Relaxed surfaces of ScHf3W2C6 (P3m1)

Miller indices refer to the conventional cell with roughly a = 3.2 Å, c = 16.0 Å. A slab's termination, or an adsorbate's site, needn't be the most stable one. Unless it was free, the lattice is the bulk crystal's, which may come from another functional.

A (10-10) slab (18 C, 9 Hf, 3 Sc and 6 W atoms), relaxed in r2SCAN with the first 20 atoms held:
36
Lattice="3.1808 0 0 0 15.87 0 0 0 26.0186" pbc="T T F"
Sc 0 1.389 11.173
Hf 0 6.603 11.173
C 0 10.694 11.173
C 0 13.164 11.173
C 1.59 2.822 12.091
C 1.59 5.263 12.091
Hf 1.59 9.337 12.091
Hf 1.59 14.602 12.091
W 0 3.998 13.009
C 0 7.979 13.009
W 0 11.95 13.009
C 0 15.865 13.009
Sc 1.59 1.389 13.928
Hf 1.59 6.603 13.928
C 1.59 10.694 13.928
C 1.59 13.164 13.928
C 0 2.822 14.846
C 0 5.263 14.846
Hf 0 9.337 14.846
Hf 0 14.602 14.846
W 0 11.932 7.877
C 1.59 10.613 8.443
C 1.59 13.224 8.44
Hf 0 9.307 9.392
Hf 0 14.571 9.396
C 1.59 0.01 10.193
C 1.59 7.917 10.193
W 1.59 11.929 10.293
W 1.59 4 15.724
C 1.59 8.035 15.824
C 1.59 15.822 15.813
Hf 0 6.634 16.63
Sc 0 1.302 16.655
C 1.59 2.717 17.579
C 1.59 5.339 17.592
W 0 3.994 18.107

A (10-10) slab with H added as an adsorbate (36 C, 1 H, 18 Hf, 6 Sc and 12 W atoms), relaxed in r2SCAN with the first 56 atoms held:
73
Lattice="6.3616 0 0 0 15.87 0 0 0 26.0186" pbc="T T F"
W 0 11.932 6.627
W 3.181 11.932 6.627
C 1.59 10.613 7.193
C 4.771 10.613 7.193
C 1.59 13.224 7.19
C 4.771 13.224 7.19
Hf 0 9.307 8.142
Hf 3.181 9.307 8.142
Hf 0 14.571 8.146
Hf 3.181 14.571 8.146
C 1.59 0.01 8.943
C 4.771 0.01 8.943
C 1.59 7.917 8.943
C 4.771 7.917 8.943
W 1.59 11.929 9.043
W 4.771 11.929 9.043
Sc 0 1.389 9.923
Sc 3.181 1.389 9.923
Hf 0 6.603 9.923
Hf 3.181 6.603 9.923
C 0 10.694 9.923
C 3.181 10.694 9.923
C 0 13.164 9.923
C 3.181 13.164 9.923
C 1.59 2.822 10.841
C 4.771 2.822 10.841
C 1.59 5.263 10.841
C 4.771 5.263 10.841
Hf 1.59 9.337 10.841
Hf 4.771 9.337 10.841
Hf 1.59 14.602 10.841
Hf 4.771 14.602 10.841
W 0 3.998 11.759
W 3.181 3.998 11.759
C 0 7.979 11.759
C 3.181 7.979 11.759
W 0 11.95 11.759
W 3.181 11.95 11.759
C 0 15.865 11.759
C 3.181 15.865 11.759
Sc 1.59 1.389 12.678
Sc 4.771 1.389 12.678
Hf 1.59 6.603 12.678
Hf 4.771 6.603 12.678
C 1.59 10.694 12.678
C 4.771 10.694 12.678
C 1.59 13.164 12.678
C 4.771 13.164 12.678
C 0 2.822 13.596
C 3.181 2.822 13.596
C 0 5.263 13.596
C 3.181 5.263 13.596
Hf 0 9.337 13.596
Hf 3.181 9.337 13.596
Hf 0 14.602 13.596
Hf 3.181 14.602 13.596
W 1.59 4.009 14.481
W 4.771 4.015 14.484
C 1.59 8.041 14.575
C 4.771 8.041 14.575
C 4.771 15.832 14.561
C 1.59 15.785 14.652
Sc 3.209 1.379 15.399
Sc 6.333 1.379 15.399
Hf 0 6.644 15.377
Hf 3.181 6.644 15.377
H 1.591 15.602 15.759
C 1.59 2.736 16.314
C 4.771 2.737 16.317
C 1.59 5.35 16.348
C 4.771 5.353 16.347
W 0.001 4.027 16.873
W 3.179 4.027 16.873

A (10-10) slab with H added as an adsorbate (36 C, 1 H, 18 Hf, 6 Sc and 12 W atoms), relaxed in r2SCAN with the first 56 atoms held:
73
Lattice="6.3616 0 0 0 15.87 0 0 0 26.0186" pbc="T T F"
W 0 3.994 6.661
W 3.181 3.994 6.661
C 1.59 2.717 7.19
C 4.771 2.717 7.19
C 1.59 5.339 7.177
C 4.771 5.339 7.177
Sc 0 1.302 8.113
Sc 3.181 1.302 8.113
Hf 0 6.634 8.139
Hf 3.181 6.634 8.139
C 1.59 8.035 8.945
C 4.771 8.035 8.945
W 1.59 4 9.045
W 4.771 4 9.045
C 1.59 15.822 8.955
C 4.771 15.822 8.955
C 0 2.822 9.923
C 3.181 2.822 9.923
C 0 5.263 9.923
C 3.181 5.263 9.923
Hf 0 9.337 9.923
Hf 3.181 9.337 9.923
Hf 0 14.602 9.923
Hf 3.181 14.602 9.923
Sc 1.59 1.389 10.841
Sc 4.771 1.389 10.841
Hf 1.59 6.603 10.841
Hf 4.771 6.603 10.841
C 1.59 10.694 10.841
C 4.771 10.694 10.841
C 1.59 13.164 10.841
C 4.771 13.164 10.841
W 0 3.998 11.759
W 3.181 3.998 11.759
C 0 7.979 11.759
C 3.181 7.979 11.759
W 0 11.95 11.759
W 3.181 11.95 11.759
C 0 15.865 11.759
C 3.181 15.865 11.759
C 1.59 2.822 12.678
C 4.771 2.822 12.678
C 1.59 5.263 12.678
C 4.771 5.263 12.678
Hf 1.59 9.337 12.678
Hf 4.771 9.337 12.678
Hf 1.59 14.602 12.678
Hf 4.771 14.602 12.678
Sc 0 1.389 13.596
Sc 3.181 1.389 13.596
Hf 0 6.603 13.596
Hf 3.181 6.603 13.596
C 0 10.694 13.596
C 3.181 10.694 13.596
C 0 13.164 13.596
C 3.181 13.164 13.596
W 1.613 11.926 14.473
W 4.748 11.926 14.473
C 1.59 0.008 14.569
C 4.772 0.008 14.57
C 1.589 7.919 14.574
C 4.772 7.919 14.574
Hf 0 9.318 15.38
Hf 3.181 9.314 15.369
Hf 0 14.557 15.374
Hf 3.181 14.563 15.369
C 1.585 10.619 16.322
C 4.776 10.618 16.322
C 1.584 13.216 16.322
C 4.778 13.217 16.322
W 3.181 11.928 16.871
W 6.361 11.93 16.948
H 6.357 11.681 18.692

A (10-10) slab with N added as an adsorbate (36 C, 18 Hf, 1 N, 6 Sc and 12 W atoms), relaxed in r2SCAN with the first 56 atoms held:
73
Lattice="6.3616 0 0 0 15.87 0 0 0 26.0186" pbc="T T F"
W 0 3.994 6.661
W 3.181 3.994 6.661
C 1.59 2.717 7.19
C 4.771 2.717 7.19
C 1.59 5.339 7.177
C 4.771 5.339 7.177
Sc 0 1.302 8.113
Sc 3.181 1.302 8.113
Hf 0 6.634 8.139
Hf 3.181 6.634 8.139
C 1.59 8.035 8.945
C 4.771 8.035 8.945
W 1.59 4 9.045
W 4.771 4 9.045
C 1.59 15.822 8.955
C 4.771 15.822 8.955
C 0 2.822 9.923
C 3.181 2.822 9.923
C 0 5.263 9.923
C 3.181 5.263 9.923
Hf 0 9.337 9.923
Hf 3.181 9.337 9.923
Hf 0 14.602 9.923
Hf 3.181 14.602 9.923
Sc 1.59 1.389 10.841
Sc 4.771 1.389 10.841
Hf 1.59 6.603 10.841
Hf 4.771 6.603 10.841
C 1.59 10.694 10.841
C 4.771 10.694 10.841
C 1.59 13.164 10.841
C 4.771 13.164 10.841
W 0 3.998 11.759
W 3.181 3.998 11.759
C 0 7.979 11.759
C 3.181 7.979 11.759
W 0 11.95 11.759
W 3.181 11.95 11.759
C 0 15.865 11.759
C 3.181 15.865 11.759
C 1.59 2.822 12.678
C 4.771 2.822 12.678
C 1.59 5.263 12.678
C 4.771 5.263 12.678
Hf 1.59 9.337 12.678
Hf 4.771 9.337 12.678
Hf 1.59 14.602 12.678
Hf 4.771 14.602 12.678
Sc 0 1.389 13.596
Sc 3.181 1.389 13.596
Hf 0 6.603 13.596
Hf 3.181 6.603 13.596
C 0 10.694 13.596
C 3.181 10.694 13.596
C 0 13.164 13.596
C 3.181 13.164 13.596
W 1.59 11.924 14.418
W 4.771 11.923 14.482
C 4.771 0 14.568
C 1.59 7.93 14.575
C 4.771 7.917 14.575
C 1.59 15.857 14.574
Hf 3.202 9.338 15.373
Hf 6.34 9.338 15.373
Hf 3.201 14.531 15.367
Hf 6.341 14.531 15.367
C 1.59 10.622 16.197
C 1.59 13.202 16.188
C 4.771 10.662 16.386
C 4.771 13.164 16.391
W 0.199 11.922 17.058
W 2.98 11.922 17.058
N 1.589 11.91 18.391

A (10-10) slab with N added as an adsorbate (36 C, 18 Hf, 1 N, 6 Sc and 12 W atoms), relaxed in r2SCAN with the first 56 atoms held:
73
Lattice="6.3616 0 0 0 15.87 0 0 0 26.0186" pbc="T T F"
W 0 3.994 6.661
W 3.181 3.994 6.661
C 1.59 2.717 7.19
C 4.771 2.717 7.19
C 1.59 5.339 7.177
C 4.771 5.339 7.177
Sc 0 1.302 8.113
Sc 3.181 1.302 8.113
Hf 0 6.634 8.139
Hf 3.181 6.634 8.139
C 1.59 8.035 8.945
C 4.771 8.035 8.945
W 1.59 4 9.045
W 4.771 4 9.045
C 1.59 15.822 8.955
C 4.771 15.822 8.955
C 0 2.822 9.923
C 3.181 2.822 9.923
C 0 5.263 9.923
C 3.181 5.263 9.923
Hf 0 9.337 9.923
Hf 3.181 9.337 9.923
Hf 0 14.602 9.923
Hf 3.181 14.602 9.923
Sc 1.59 1.389 10.841
Sc 4.771 1.389 10.841
Hf 1.59 6.603 10.841
Hf 4.771 6.603 10.841
C 1.59 10.694 10.841
C 4.771 10.694 10.841
C 1.59 13.164 10.841
C 4.771 13.164 10.841
W 0 3.998 11.759
W 3.181 3.998 11.759
C 0 7.979 11.759
C 3.181 7.979 11.759
W 0 11.95 11.759
W 3.181 11.95 11.759
C 0 15.865 11.759
C 3.181 15.865 11.759
C 1.59 2.822 12.678
C 4.771 2.822 12.678
C 1.59 5.263 12.678
C 4.771 5.263 12.678
Hf 1.59 9.337 12.678
Hf 4.771 9.337 12.678
Hf 1.59 14.602 12.678
Hf 4.771 14.602 12.678
Sc 0 1.389 13.596
Sc 3.181 1.389 13.596
Hf 0 6.603 13.596
Hf 3.181 6.603 13.596
C 0 10.694 13.596
C 3.181 10.694 13.596
C 0 13.164 13.596
C 3.181 13.164 13.596
C 1.59 -0.001 14.546
W 1.59 11.907 14.472
W 4.771 11.922 14.477
C 4.771 0 14.584
C 1.59 7.919 14.584
C 4.771 7.914 14.572
Hf 3.187 9.299 15.374
Hf 6.355 9.299 15.374
Hf 0 14.58 15.361
Hf 3.18 14.58 15.361
C 1.59 10.676 16.226
C 4.771 13.23 16.324
C 4.771 10.564 16.373
C 1.59 13.55 16.796
W 3.243 11.948 16.908
W 6.3 11.948 16.908
N 1.59 12.785 17.891

A (10-10) slab with N added as an adsorbate (36 C, 18 Hf, 1 N, 6 Sc and 12 W atoms), relaxed in r2SCAN with the first 56 atoms held:
73
Lattice="6.3616 0 0 0 15.87 0 0 0 26.0186" pbc="T T F"
W 0 11.932 6.627
W 3.181 11.932 6.627
C 1.59 10.613 7.193
C 4.771 10.613 7.193
C 1.59 13.224 7.19
C 4.771 13.224 7.19
Hf 0 9.307 8.142
Hf 3.181 9.307 8.142
Hf 0 14.571 8.146
Hf 3.181 14.571 8.146
C 1.59 0.01 8.943
C 4.771 0.01 8.943
C 1.59 7.917 8.943
C 4.771 7.917 8.943
W 1.59 11.929 9.043
W 4.771 11.929 9.043
Sc 0 1.389 9.923
Sc 3.181 1.389 9.923
Hf 0 6.603 9.923
Hf 3.181 6.603 9.923
C 0 10.694 9.923
C 3.181 10.694 9.923
C 0 13.164 9.923
C 3.181 13.164 9.923
C 1.59 2.822 10.841
C 4.771 2.822 10.841
C 1.59 5.263 10.841
C 4.771 5.263 10.841
Hf 1.59 9.337 10.841
Hf 4.771 9.337 10.841
Hf 1.59 14.602 10.841
Hf 4.771 14.602 10.841
W 0 3.998 11.759
W 3.181 3.998 11.759
C 0 7.979 11.759
C 3.181 7.979 11.759
W 0 11.95 11.759
W 3.181 11.95 11.759
C 0 15.865 11.759
C 3.181 15.865 11.759
Sc 1.59 1.389 12.678
Sc 4.771 1.389 12.678
Hf 1.59 6.603 12.678
Hf 4.771 6.603 12.678
C 1.59 10.694 12.678
C 4.771 10.694 12.678
C 1.59 13.164 12.678
C 4.771 13.164 12.678
C 0 2.822 13.596
C 3.181 2.822 13.596
C 0 5.263 13.596
C 3.181 5.263 13.596
Hf 0 9.337 13.596
Hf 3.181 9.337 13.596
Hf 0 14.602 13.596
Hf 3.181 14.602 13.596
W 1.578 4.022 14.441
W 4.778 3.999 14.444
C 1.603 8.03 14.579
C 4.782 8.025 14.568
C 1.58 15.836 14.563
C 4.754 15.835 14.564
Sc 3.174 1.311 15.418
Hf 0.019 6.616 15.394
Hf 3.213 6.617 15.387
Sc 6.292 1.252 15.471
C 4.724 2.762 16.209
C 1.624 5.301 16.289
C 4.85 5.3 16.396
W 0.117 3.903 16.783
W 3.164 3.988 16.857
N 0.798 1.929 17.48
C 1.845 2.607 17.529

A (10-10) slab (36 C, 18 Hf, 6 Sc and 12 W atoms), relaxed in HSE06+D4 with the first 56 atoms held:
72
Lattice="6.3616 0 0 0 15.87 0 0 0 26.0186" pbc="T T F"
W 0 11.932 6.627
W 3.181 11.932 6.627
C 1.59 10.613 7.193
C 4.771 10.613 7.193
C 1.59 13.224 7.19
C 4.771 13.224 7.19
Hf 0 9.307 8.142
Hf 3.181 9.307 8.142
Hf 0 14.571 8.146
Hf 3.181 14.571 8.146
C 1.59 0.01 8.943
C 4.771 0.01 8.943
C 1.59 7.917 8.943
C 4.771 7.917 8.943
W 1.59 11.929 9.043
W 4.771 11.929 9.043
Sc 0 1.389 9.923
Sc 3.181 1.389 9.923
Hf 0 6.603 9.923
Hf 3.181 6.603 9.923
C 0 10.694 9.923
C 3.181 10.694 9.923
C 0 13.164 9.923
C 3.181 13.164 9.923
C 1.59 2.822 10.841
C 4.771 2.822 10.841
C 1.59 5.263 10.841
C 4.771 5.263 10.841
Hf 1.59 9.337 10.841
Hf 4.771 9.337 10.841
Hf 1.59 14.602 10.841
Hf 4.771 14.602 10.841
W 0 3.998 11.759
W 3.181 3.998 11.759
C 0 7.979 11.759
C 3.181 7.979 11.759
W 0 11.95 11.759
W 3.181 11.95 11.759
C 0 15.865 11.759
C 3.181 15.865 11.759
Sc 1.59 1.389 12.678
Sc 4.771 1.389 12.678
Hf 1.59 6.603 12.678
Hf 4.771 6.603 12.678
C 1.59 10.694 12.678
C 4.771 10.694 12.678
C 1.59 13.164 12.678
C 4.771 13.164 12.678
C 0 2.822 13.596
C 3.181 2.822 13.596
C 0 5.263 13.596
C 3.181 5.263 13.596
Hf 0 9.337 13.596
Hf 3.181 9.337 13.596
Hf 0 14.602 13.596
Hf 3.181 14.602 13.596
W 1.59 4.003 14.455
W 4.771 4.003 14.455
C 1.59 15.839 14.543
C 4.771 15.839 14.543
C 1.59 8.03 14.564
C 4.771 8.03 14.564
Sc 0 1.31 15.374
Sc 3.181 1.31 15.374
Hf 0 6.634 15.366
Hf 3.181 6.634 15.366
C 1.59 2.718 16.284
C 4.771 2.718 16.284
C 1.59 5.325 16.321
C 4.771 5.325 16.321
W 0 3.99 16.813
W 3.181 3.99 16.813

A (10-10) slab with H added as an adsorbate (36 C, 1 H, 18 Hf, 6 Sc and 12 W atoms), relaxed in HSE06+D4 with the first 56 atoms held:
73
Lattice="6.3616 0 0 0 15.87 0 0 0 26.0186" pbc="T T F"
W 0 11.932 6.627
W 3.181 11.932 6.627
C 1.59 10.613 7.193
C 4.771 10.613 7.193
C 1.59 13.224 7.19
C 4.771 13.224 7.19
Hf 0 9.307 8.142
Hf 3.181 9.307 8.142
Hf 0 14.571 8.146
Hf 3.181 14.571 8.146
C 1.59 0.01 8.943
C 4.771 0.01 8.943
C 1.59 7.917 8.943
C 4.771 7.917 8.943
W 1.59 11.929 9.043
W 4.771 11.929 9.043
Sc 0 1.389 9.923
Sc 3.181 1.389 9.923
Hf 0 6.603 9.923
Hf 3.181 6.603 9.923
C 0 10.694 9.923
C 3.181 10.694 9.923
C 0 13.164 9.923
C 3.181 13.164 9.923
C 1.59 2.822 10.841
C 4.771 2.822 10.841
C 1.59 5.263 10.841
C 4.771 5.263 10.841
Hf 1.59 9.337 10.841
Hf 4.771 9.337 10.841
Hf 1.59 14.602 10.841
Hf 4.771 14.602 10.841
W 0 3.998 11.759
W 3.181 3.998 11.759
C 0 7.979 11.759
C 3.181 7.979 11.759
W 0 11.95 11.759
W 3.181 11.95 11.759
C 0 15.865 11.759
C 3.181 15.865 11.759
Sc 1.59 1.389 12.678
Sc 4.771 1.389 12.678
Hf 1.59 6.603 12.678
Hf 4.771 6.603 12.678
C 1.59 10.694 12.678
C 4.771 10.694 12.678
C 1.59 13.164 12.678
C 4.771 13.164 12.678
C 0 2.822 13.596
C 3.181 2.822 13.596
C 0 5.263 13.596
C 3.181 5.263 13.596
Hf 0 9.337 13.596
Hf 3.181 9.337 13.596
Hf 0 14.602 13.596
Hf 3.181 14.602 13.596
W 1.59 4.012 14.46
W 4.771 4.018 14.463
C 1.59 8.035 14.565
C 4.771 8.036 14.564
C 1.59 15.813 14.631
C 4.771 15.845 14.554
Sc 3.21 1.381 15.368
Sc 6.332 1.381 15.368
Hf 0 6.642 15.365
Hf 3.181 6.642 15.365
H 1.591 15.59 15.73
C 1.59 2.736 16.288
C 4.771 2.738 16.292
C 1.59 5.336 16.321
C 4.771 5.338 16.319
W 0.001 4.016 16.834
W 3.179 4.016 16.834

A (10-10) slab (36 C, 18 Hf, 6 Sc and 12 W atoms), relaxed in HSE06+D4 with the first 56 atoms held:
72
Lattice="6.3616 0 0 0 15.87 0 0 0 26.0186" pbc="T T F"
W 0 3.994 6.661
W 3.181 3.994 6.661
C 1.59 2.717 7.19
C 4.771 2.717 7.19
C 1.59 5.339 7.177
C 4.771 5.339 7.177
Sc 0 1.302 8.113
Sc 3.181 1.302 8.113
Hf 0 6.634 8.139
Hf 3.181 6.634 8.139
C 1.59 8.035 8.945
C 4.771 8.035 8.945
W 1.59 4 9.045
W 4.771 4 9.045
C 1.59 15.822 8.955
C 4.771 15.822 8.955
C 0 2.822 9.923
C 3.181 2.822 9.923
C 0 5.263 9.923
C 3.181 5.263 9.923
Hf 0 9.337 9.923
Hf 3.181 9.337 9.923
Hf 0 14.602 9.923
Hf 3.181 14.602 9.923
Sc 1.59 1.389 10.841
Sc 4.771 1.389 10.841
Hf 1.59 6.603 10.841
Hf 4.771 6.603 10.841
C 1.59 10.694 10.841
C 4.771 10.694 10.841
C 1.59 13.164 10.841
C 4.771 13.164 10.841
W 0 3.998 11.759
W 3.181 3.998 11.759
C 0 7.979 11.759
C 3.181 7.979 11.759
W 0 11.95 11.759
W 3.181 11.95 11.759
C 0 15.865 11.759
C 3.181 15.865 11.759
C 1.59 2.822 12.678
C 4.771 2.822 12.678
C 1.59 5.263 12.678
C 4.771 5.263 12.678
Hf 1.59 9.337 12.678
Hf 4.771 9.337 12.678
Hf 1.59 14.602 12.678
Hf 4.771 14.602 12.678
Sc 0 1.389 13.596
Sc 3.181 1.389 13.596
Hf 0 6.603 13.596
Hf 3.181 6.603 13.596
C 0 10.694 13.596
C 3.181 10.694 13.596
C 0 13.164 13.596
C 3.181 13.164 13.596
W 1.59 11.932 14.459
W 4.771 11.932 14.459
C 1.59 0.018 14.565
C 4.771 0.018 14.565
C 1.59 7.925 14.568
C 4.771 7.925 14.568
Hf 0 9.31 15.362
Hf 3.181 9.31 15.362
Hf 0 14.579 15.359
Hf 3.181 14.579 15.359
C 1.59 10.633 16.286
C 4.771 10.633 16.286
C 1.59 13.22 16.296
C 4.771 13.22 16.296
W 0 11.938 16.853
W 3.181 11.938 16.853

A (10-10) slab with N added as an adsorbate (36 C, 18 Hf, 1 N, 6 Sc and 12 W atoms), relaxed in HSE06+D4 with the first 56 atoms held:
73
Lattice="6.3616 0 0 0 15.87 0 0 0 26.0186" pbc="T T F"
W 0 3.994 6.661
W 3.181 3.994 6.661
C 1.59 2.717 7.19
C 4.771 2.717 7.19
C 1.59 5.339 7.177
C 4.771 5.339 7.177
Sc 0 1.302 8.113
Sc 3.181 1.302 8.113
Hf 0 6.634 8.139
Hf 3.181 6.634 8.139
C 1.59 8.035 8.945
C 4.771 8.035 8.945
W 1.59 4 9.045
W 4.771 4 9.045
C 1.59 15.822 8.955
C 4.771 15.822 8.955
C 0 2.822 9.923
C 3.181 2.822 9.923
C 0 5.263 9.923
C 3.181 5.263 9.923
Hf 0 9.337 9.923
Hf 3.181 9.337 9.923
Hf 0 14.602 9.923
Hf 3.181 14.602 9.923
Sc 1.59 1.389 10.841
Sc 4.771 1.389 10.841
Hf 1.59 6.603 10.841
Hf 4.771 6.603 10.841
C 1.59 10.694 10.841
C 4.771 10.694 10.841
C 1.59 13.164 10.841
C 4.771 13.164 10.841
W 0 3.998 11.759
W 3.181 3.998 11.759
C 0 7.979 11.759
C 3.181 7.979 11.759
W 0 11.95 11.759
W 3.181 11.95 11.759
C 0 15.865 11.759
C 3.181 15.865 11.759
C 1.59 2.822 12.678
C 4.771 2.822 12.678
C 1.59 5.263 12.678
C 4.771 5.263 12.678
Hf 1.59 9.337 12.678
Hf 4.771 9.337 12.678
Hf 1.59 14.602 12.678
Hf 4.771 14.602 12.678
Sc 0 1.389 13.596
Sc 3.181 1.389 13.596
Hf 0 6.603 13.596
Hf 3.181 6.603 13.596
C 0 10.694 13.596
C 3.181 10.694 13.596
C 0 13.164 13.596
C 3.181 13.164 13.596
C 1.59 0.005 14.54
W 1.59 11.908 14.456
W 4.771 11.921 14.459
C 4.771 0.006 14.574
C 1.59 7.928 14.574
C 4.771 7.919 14.564
Hf 3.182 14.585 15.342
Hf 6.36 14.585 15.342
Hf 3.186 9.299 15.358
Hf 6.356 9.299 15.358
C 1.59 10.688 16.19
C 4.771 10.578 16.338
C 4.771 13.216 16.277
C 1.59 13.508 16.724
W 3.245 11.952 16.876
W 6.297 11.952 16.876
N 1.59 12.767 17.837

A (10-10) slab with N added as an adsorbate (36 C, 18 Hf, 1 N, 6 Sc and 12 W atoms), relaxed in HSE06+D4 with the first 56 atoms held:
73
Lattice="6.3616 0 0 0 15.87 0 0 0 26.0186" pbc="T T F"
W 0 3.994 6.661
W 3.181 3.994 6.661
C 1.59 2.717 7.19
C 4.771 2.717 7.19
C 1.59 5.339 7.177
C 4.771 5.339 7.177
Sc 0 1.302 8.113
Sc 3.181 1.302 8.113
Hf 0 6.634 8.139
Hf 3.181 6.634 8.139
C 1.59 8.035 8.945
C 4.771 8.035 8.945
W 1.59 4 9.045
W 4.771 4 9.045
C 1.59 15.822 8.955
C 4.771 15.822 8.955
C 0 2.822 9.923
C 3.181 2.822 9.923
C 0 5.263 9.923
C 3.181 5.263 9.923
Hf 0 9.337 9.923
Hf 3.181 9.337 9.923
Hf 0 14.602 9.923
Hf 3.181 14.602 9.923
Sc 1.59 1.389 10.841
Sc 4.771 1.389 10.841
Hf 1.59 6.603 10.841
Hf 4.771 6.603 10.841
C 1.59 10.694 10.841
C 4.771 10.694 10.841
C 1.59 13.164 10.841
C 4.771 13.164 10.841
W 0 3.998 11.759
W 3.181 3.998 11.759
C 0 7.979 11.759
C 3.181 7.979 11.759
W 0 11.95 11.759
W 3.181 11.95 11.759
C 0 15.865 11.759
C 3.181 15.865 11.759
C 1.59 2.822 12.678
C 4.771 2.822 12.678
C 1.59 5.263 12.678
C 4.771 5.263 12.678
Hf 1.59 9.337 12.678
Hf 4.771 9.337 12.678
Hf 1.59 14.602 12.678
Hf 4.771 14.602 12.678
Sc 0 1.389 13.596
Sc 3.181 1.389 13.596
Hf 0 6.603 13.596
Hf 3.181 6.603 13.596
C 0 10.694 13.596
C 3.181 10.694 13.596
C 0 13.164 13.596
C 3.181 13.164 13.596
W 1.59 11.923 14.407
W 4.771 11.927 14.458
C 4.771 0.006 14.555
C 1.59 7.937 14.57
C 4.771 7.924 14.569
C 1.59 15.867 14.566
Hf 3.202 9.337 15.359
Hf 6.34 9.337 15.359
Hf 3.201 14.541 15.351
Hf 6.341 14.541 15.351
C 1.59 10.634 16.16
C 1.59 13.208 16.153
C 4.771 10.687 16.345
C 4.771 13.167 16.367
W 0.205 11.931 17.007
W 2.975 11.931 17.008
N 1.589 11.917 18.331
